Relaxed structures from a DFT study of Ti in place of Ga at the 180° domain wall on (10-10) in wurtzite GaN

They can include metastable forms and reference structures, such as a clean host or a free molecule. Learned potentials proposed many of the starting structures, and made any amorphous part.

The defect with the wall at one place (Ga107N108Ti, charge +1), relaxed in r2SCAN+rVV10:
216
Lattice="10.3488 0 0 0 9.5308 0 0.0003 1.5883 24.8542" pbc="T T T"
N 2.861 2.295 0.973
Ga 4.84 2.295 0.979
N 8.035 2.295 0.973
Ga 10.014 2.295 0.98
N 2.861 5.472 0.973
Ga 4.84 5.472 0.979
N 8.035 5.472 0.973
Ga 10.014 5.472 0.98
N 2.861 8.649 0.973
Ga 4.84 8.649 0.979
N 8.035 8.649 0.973
Ga 10.014 8.649 0.979
Ga 2.234 0.706 1.849
Ga 7.408 0.706 1.849
Ga 2.234 3.883 1.849
Ga 7.408 3.883 1.849
Ga 2.234 7.06 1.849
Ga 7.408 7.06 1.849
N 0.293 0.706 1.867
N 5.468 0.706 1.867
N 0.293 3.883 1.867
N 5.468 3.883 1.867
N 0.293 7.06 1.867
N 5.467 7.06 1.867
N 2.87 0.706 3.697
Ga 4.816 0.706 3.699
N 8.045 0.706 3.697
Ga 9.99 0.706 3.699
N 2.871 3.883 3.697
Ga 4.816 3.883 3.699
N 8.045 3.883 3.697
Ga 9.99 3.883 3.699
N 2.87 7.06 3.697
Ga 4.816 7.06 3.699
N 8.045 7.06 3.697
Ga 9.99 7.06 3.698
N 0.285 2.294 4.614
Ga 2.235 2.295 4.604
N 5.458 2.295 4.614
Ga 7.408 2.295 4.603
N 0.284 5.472 4.614
Ga 2.235 5.472 4.604
N 5.458 5.472 4.614
Ga 7.408 5.471 4.603
N 0.284 8.649 4.615
Ga 2.234 8.649 4.603
N 5.458 8.649 4.614
Ga 7.407 8.649 4.603
N 2.869 2.295 6.449
Ga 4.818 2.296 6.442
N 8.044 2.295 6.448
Ga 9.992 2.297 6.439
N 2.869 5.471 6.449
Ga 4.818 5.471 6.441
N 8.044 5.471 6.448
Ga 9.992 5.469 6.439
N 2.869 8.649 6.448
Ga 4.818 8.649 6.441
N 8.043 8.648 6.449
Ga 9.99 8.649 6.439
Ga 7.402 0.708 7.349
Ga 7.402 7.059 7.349
N 0.282 0.705 7.366
Ga 2.233 0.707 7.352
N 5.455 0.706 7.366
N 0.282 3.883 7.366
Ga 2.232 3.883 7.356
N 5.456 3.883 7.366
Ga 7.404 3.883 7.354
N 0.282 7.061 7.365
Ga 2.233 7.06 7.352
N 5.455 7.06 7.366
N 2.865 0.707 9.2
Ga 4.82 0.71 9.193
N 8.042 0.707 9.198
Ga 9.985 0.729 9.178
N 2.868 3.883 9.201
Ga 4.818 3.883 9.193
N 8.043 3.883 9.199
Ga 9.992 3.883 9.19
Ga 9.985 7.038 9.178
N 2.865 7.06 9.2
Ga 4.82 7.056 9.193
N 8.042 7.059 9.198
N 0.281 2.294 10.119
Ga 2.229 2.297 10.104
N 5.452 2.295 10.117
Ga 7.395 2.298 10.101
N 0.281 5.472 10.119
Ga 2.229 5.47 10.104
N 5.452 5.472 10.117
Ga 7.395 5.468 10.102
N 0.273 8.649 10.127
Ga 2.252 8.649 10.096
N 5.453 8.649 10.119
Ga 7.39 8.649 10.078
N 2.874 2.294 11.947
N 8.053 2.296 11.943
Ga 9.987 2.317 11.949
Ga 9.988 5.449 11.949
N 2.874 5.473 11.947
N 8.054 5.471 11.943
N 2.869 8.649 11.949
N 8.081 8.649 11.945
Ga 4.821 2.298 11.957
Ga 4.822 5.469 11.957
Ga 4.824 8.649 11.959
Ti 10.012 8.649 11.961
N 0.276 3.883 12.845
Ga 2.259 3.883 12.841
N 5.444 3.883 12.842
Ga 7.421 3.883 12.838
Ga 7.418 7.042 12.843
N 0.26 7.07 12.844
Ga 2.287 7.053 12.849
N 5.445 7.062 12.841
N 0.259 10.227 12.844
Ga 2.286 10.244 12.849
N 5.445 10.236 12.841
Ga 7.418 10.255 12.843
Ga 0.343 3.883 14.794
N 2.319 3.883 14.776
Ga 5.513 3.883 14.79
N 7.494 3.883 14.773
Ga 0.352 7.055 14.822
N 2.318 7.06 14.775
Ga 5.515 7.061 14.793
N 7.496 7.062 14.773
Ga 0.353 10.242 14.822
N 2.318 10.238 14.775
Ga 5.515 10.237 14.793
N 7.497 10.236 14.772
Ga 2.949 2.3 15.667
N 4.887 2.294 15.669
Ga 8.117 2.296 15.663
N 10.059 2.296 15.671
Ga 2.949 5.467 15.667
N 4.886 5.473 15.669
Ga 8.117 5.47 15.663
N 10.059 5.47 15.671
Ga 2.95 8.649 15.668
N 4.886 8.649 15.669
Ga 8.118 8.649 15.665
N 10.062 8.649 15.671
Ga 0.362 2.296 17.521
N 2.307 2.294 17.498
Ga 5.537 2.295 17.516
N 7.482 2.294 17.497
Ga 0.362 5.47 17.521
N 2.307 5.472 17.498
Ga 5.537 5.472 17.516
N 7.482 5.472 17.497
Ga 0.362 8.649 17.525
N 2.307 8.649 17.498
Ga 5.536 8.649 17.518
N 7.482 8.649 17.498
Ga 2.945 3.883 18.421
N 4.894 3.883 18.416
Ga 8.116 3.883 18.42
N 10.067 3.883 18.418
Ga 2.945 7.06 18.422
N 4.894 7.06 18.416
Ga 8.117 7.06 18.42
N 10.067 7.059 18.418
Ga 2.945 10.238 18.421
N 4.894 10.237 18.417
Ga 8.117 10.237 18.42
N 10.067 10.238 18.417
N 7.48 3.883 20.25
Ga 0.356 3.883 20.262
N 2.306 3.883 20.25
Ga 5.53 3.883 20.261
Ga 0.356 7.06 20.263
N 2.306 7.06 20.25
Ga 5.531 7.06 20.261
N 7.48 7.06 20.25
Ga 0.356 10.237 20.262
N 2.306 10.237 20.25
Ga 5.531 10.237 20.261
N 7.48 10.237 20.25
Ga 2.949 2.295 21.164
N 4.894 2.295 21.168
Ga 8.122 2.295 21.164
N 10.068 2.295 21.169
Ga 2.948 5.472 21.164
N 4.894 5.472 21.168
Ga 8.122 5.471 21.164
N 10.068 5.472 21.169
Ga 2.949 8.649 21.164
N 4.894 8.649 21.168
Ga 8.122 8.649 21.164
N 10.068 8.649 21.169
Ga 0.357 2.295 23.015
N 2.298 2.295 22.997
Ga 5.532 2.295 23.015
N 7.472 2.295 22.997
Ga 0.357 5.472 23.016
N 2.298 5.472 22.997
Ga 5.532 5.472 23.015
N 7.472 5.472 22.997
Ga 0.357 8.649 23.015
N 2.298 8.649 22.998
Ga 5.532 8.649 23.015
N 7.472 8.649 22.997
Ga 2.926 3.883 23.884
N 4.905 3.883 23.892
Ga 8.1 3.883 23.884
N 10.079 3.883 23.892
Ga 2.926 7.06 23.884
N 4.905 7.06 23.892
Ga 8.1 7.06 23.884
N 10.079 7.06 23.892
Ga 2.926 10.237 23.884
N 4.905 10.237 23.892
Ga 8.1 10.237 23.884
N 10.079 10.237 23.892

The defect with the wall at one place (Ga107N108Ti, charge +1), relaxed in r2SCAN+rVV10:
216
Lattice="10.3488 0 0 0 9.5308 0 0.0003 1.5883 24.8542" pbc="T T T"
N 2.862 2.295 0.972
Ga 4.841 2.295 0.98
N 8.037 2.295 0.972
Ga 10.015 2.295 0.98
N 2.862 5.472 0.972
Ga 4.841 5.472 0.98
N 8.037 5.472 0.972
Ga 10.015 5.472 0.98
N 2.862 8.649 0.972
Ga 4.841 8.649 0.98
N 8.037 8.649 0.972
Ga 10.016 8.649 0.98
Ga 2.235 0.706 1.847
Ga 7.409 0.706 1.848
Ga 2.235 3.883 1.847
Ga 7.409 3.883 1.848
Ga 2.235 7.06 1.847
Ga 7.409 7.06 1.848
N 0.294 0.706 1.868
N 5.468 0.706 1.868
N 0.294 3.883 1.868
N 5.468 3.883 1.868
N 0.294 7.06 1.868
N 5.468 7.06 1.868
N 2.869 0.706 3.696
Ga 4.815 0.706 3.699
N 8.043 0.706 3.697
Ga 9.989 0.706 3.698
N 2.869 3.883 3.696
Ga 4.815 3.883 3.699
N 8.044 3.883 3.697
Ga 9.989 3.883 3.698
N 2.869 7.06 3.696
Ga 4.814 7.06 3.699
N 8.043 7.06 3.697
Ga 9.989 7.06 3.698
N 0.282 2.294 4.614
Ga 2.232 2.295 4.603
N 5.456 2.295 4.615
Ga 7.406 2.295 4.603
N 0.282 5.472 4.614
Ga 2.232 5.472 4.603
N 5.456 5.472 4.615
Ga 7.406 5.471 4.603
N 0.282 8.649 4.615
Ga 2.232 8.649 4.603
N 5.456 8.649 4.615
Ga 7.405 8.649 4.602
N 2.865 2.295 6.448
Ga 4.814 2.296 6.441
N 8.04 2.295 6.449
Ga 9.988 2.297 6.438
N 2.865 5.472 6.448
Ga 4.814 5.471 6.441
N 8.04 5.471 6.449
Ga 9.988 5.469 6.438
N 2.865 8.649 6.448
Ga 4.814 8.649 6.441
N 8.039 8.649 6.449
Ga 9.986 8.649 6.438
Ga 7.397 0.708 7.35
Ga 7.397 7.059 7.35
N 0.278 0.705 7.366
Ga 2.229 0.707 7.352
N 5.45 0.706 7.366
N 0.277 3.883 7.365
Ga 2.227 3.883 7.355
N 5.451 3.883 7.366
Ga 7.399 3.883 7.355
N 0.278 7.061 7.366
Ga 2.229 7.06 7.352
N 5.45 7.06 7.366
N 2.86 0.707 9.199
Ga 4.813 0.71 9.192
N 8.036 0.707 9.199
Ga 9.977 0.73 9.176
N 2.862 3.883 9.199
Ga 4.811 3.883 9.191
N 8.037 3.883 9.2
Ga 9.985 3.883 9.187
Ga 9.977 7.037 9.175
N 2.86 7.06 9.199
Ga 4.814 7.057 9.192
N 8.036 7.059 9.199
N 0.275 2.295 10.118
Ga 2.227 2.298 10.109
N 5.446 2.295 10.117
Ga 7.392 2.299 10.108
N 0.275 5.472 10.118
Ga 2.227 5.469 10.109
N 5.447 5.472 10.117
Ga 7.392 5.468 10.109
N 0.267 8.649 10.129
Ga 2.252 8.649 10.101
N 5.449 8.649 10.12
Ga 7.39 8.649 10.086
N 2.86 2.295 11.95
N 8.037 2.296 11.949
Ga 9.98 2.318 11.942
Ga 9.981 5.448 11.942
N 2.86 5.471 11.95
N 8.037 5.471 11.949
N 8.078 8.649 11.95
Ga 4.816 2.298 11.95
Ga 4.816 5.469 11.95
N 2.854 8.649 11.95
Ga 4.817 8.649 11.953
Ti 10.009 8.648 11.954
N 0.278 3.883 12.871
Ga 2.228 3.883 12.867
N 5.448 3.883 12.869
Ga 7.391 3.884 12.867
Ga 7.389 7.04 12.875
N 0.271 7.068 12.865
Ga 2.251 7.051 12.869
N 5.452 7.063 12.867
N 0.27 10.229 12.864
Ga 2.251 10.246 12.869
N 5.452 10.235 12.867
Ga 7.389 10.257 12.875
N 2.877 3.883 14.696
Ga 4.818 3.883 14.72
N 8.051 3.883 14.695
Ga 9.989 3.883 14.722
N 2.875 7.06 14.697
Ga 4.821 7.06 14.724
N 8.05 7.06 14.697
N 2.875 10.237 14.697
Ga 4.821 10.238 14.724
N 8.05 10.237 14.697
Ga 9.984 7.056 14.753
Ga 9.984 10.241 14.753
N 0.276 2.296 15.593
Ga 2.257 2.298 15.594
N 5.445 2.295 15.594
Ga 7.422 2.299 15.594
N 0.276 5.47 15.593
Ga 2.257 5.469 15.594
N 5.446 5.472 15.594
Ga 7.422 5.468 15.594
N 0.275 8.649 15.595
Ga 2.257 8.649 15.595
N 5.443 8.649 15.595
Ga 7.419 8.648 15.594
Ga 0.347 2.295 17.549
N 2.324 2.295 17.526
Ga 5.518 2.295 17.546
N 7.498 2.294 17.525
Ga 0.347 5.471 17.549
N 2.324 5.472 17.526
Ga 5.518 5.472 17.546
N 7.498 5.472 17.525
N 2.325 8.649 17.526
Ga 5.518 8.649 17.548
N 7.498 8.649 17.525
Ga 0.348 8.649 17.552
Ga 2.952 3.883 18.413
N 4.891 3.883 18.422
Ga 8.125 3.883 18.412
N 10.065 3.883 18.422
Ga 2.952 7.059 18.413
N 4.891 7.06 18.423
Ga 8.124 7.06 18.412
N 10.065 7.06 18.422
Ga 2.952 10.238 18.413
N 4.891 10.237 18.423
Ga 8.125 10.237 18.412
N 10.065 10.237 18.421
N 2.313 3.883 20.249
N 7.488 3.883 20.249
N 2.313 7.06 20.25
N 7.488 7.06 20.249
N 2.313 10.237 20.25
N 7.488 10.237 20.249
Ga 0.367 3.883 20.269
Ga 5.541 3.883 20.268
Ga 0.367 7.06 20.269
Ga 5.541 7.06 20.269
Ga 0.367 10.237 20.269
Ga 5.541 10.237 20.269
Ga 2.954 2.295 21.162
N 4.9 2.295 21.169
Ga 8.128 2.295 21.161
N 10.074 2.295 21.169
Ga 2.954 5.472 21.162
N 4.9 5.472 21.169
Ga 8.128 5.472 21.161
N 10.074 5.471 21.169
Ga 2.954 8.649 21.162
N 4.9 8.649 21.169
Ga 8.128 8.649 21.161
N 10.074 8.649 21.169
Ga 0.363 2.295 23.017
N 2.303 2.295 22.997
Ga 5.538 2.295 23.017
N 7.478 2.295 22.997
Ga 0.363 5.471 23.017
N 2.304 5.471 22.997
Ga 5.538 5.471 23.017
N 7.478 5.471 22.997
Ga 0.363 8.649 23.017
N 2.304 8.649 22.997
Ga 5.538 8.649 23.017
N 7.478 8.649 22.997
Ga 2.931 3.883 23.883
N 4.91 3.883 23.893
Ga 8.105 3.883 23.883
N 10.084 3.883 23.893
Ga 2.931 7.06 23.883
N 4.91 7.06 23.893
Ga 8.105 7.06 23.883
N 10.084 7.06 23.893
Ga 2.931 10.237 23.883
N 4.91 10.237 23.893
Ga 8.105 10.237 23.883
N 10.084 10.237 23.893
